Relaxed surfaces of CoNi3Te8 (P-3m1)

Miller indices refer to the conventional cell with roughly a = 7.7 Å, c = 5.3 Å. A slab's termination, or an adsorbate's site, needn't be the most stable one. Unless it was free, the lattice is the bulk crystal's, which may come from another functional.

A (0001) slab (2 Co, 6 Ni and 16 Te atoms), relaxed in r2SCAN:
24
Lattice="7.6994 0 0 -3.8497 6.6679 0 0 0 22.376" pbc="T T F"
Te 1.892 1.092 7.135
Te 5.807 1.092 7.135
Te 0 4.445 7.142
Te 3.85 4.483 7.135
Ni -1.923 3.335 8.441
Ni 1.923 3.335 8.441
Ni 0 6.665 8.441
Co 0 0 8.471
Te 0 2.196 9.744
Te 3.85 2.223 9.666
Te -1.948 5.57 9.744
Te 1.948 5.57 9.744
Te 1.902 1.098 12.632
Te 5.798 1.098 12.632
Te 3.85 4.472 12.632
Te 0 4.445 12.71
Co 0 0 13.905
Ni 3.85 0.003 13.935
Ni 1.927 3.333 13.935
Ni 5.772 3.333 13.935
Te 0 2.185 15.241
Te 3.85 2.223 15.233
Te -1.958 5.575 15.241
Te 1.958 5.575 15.241
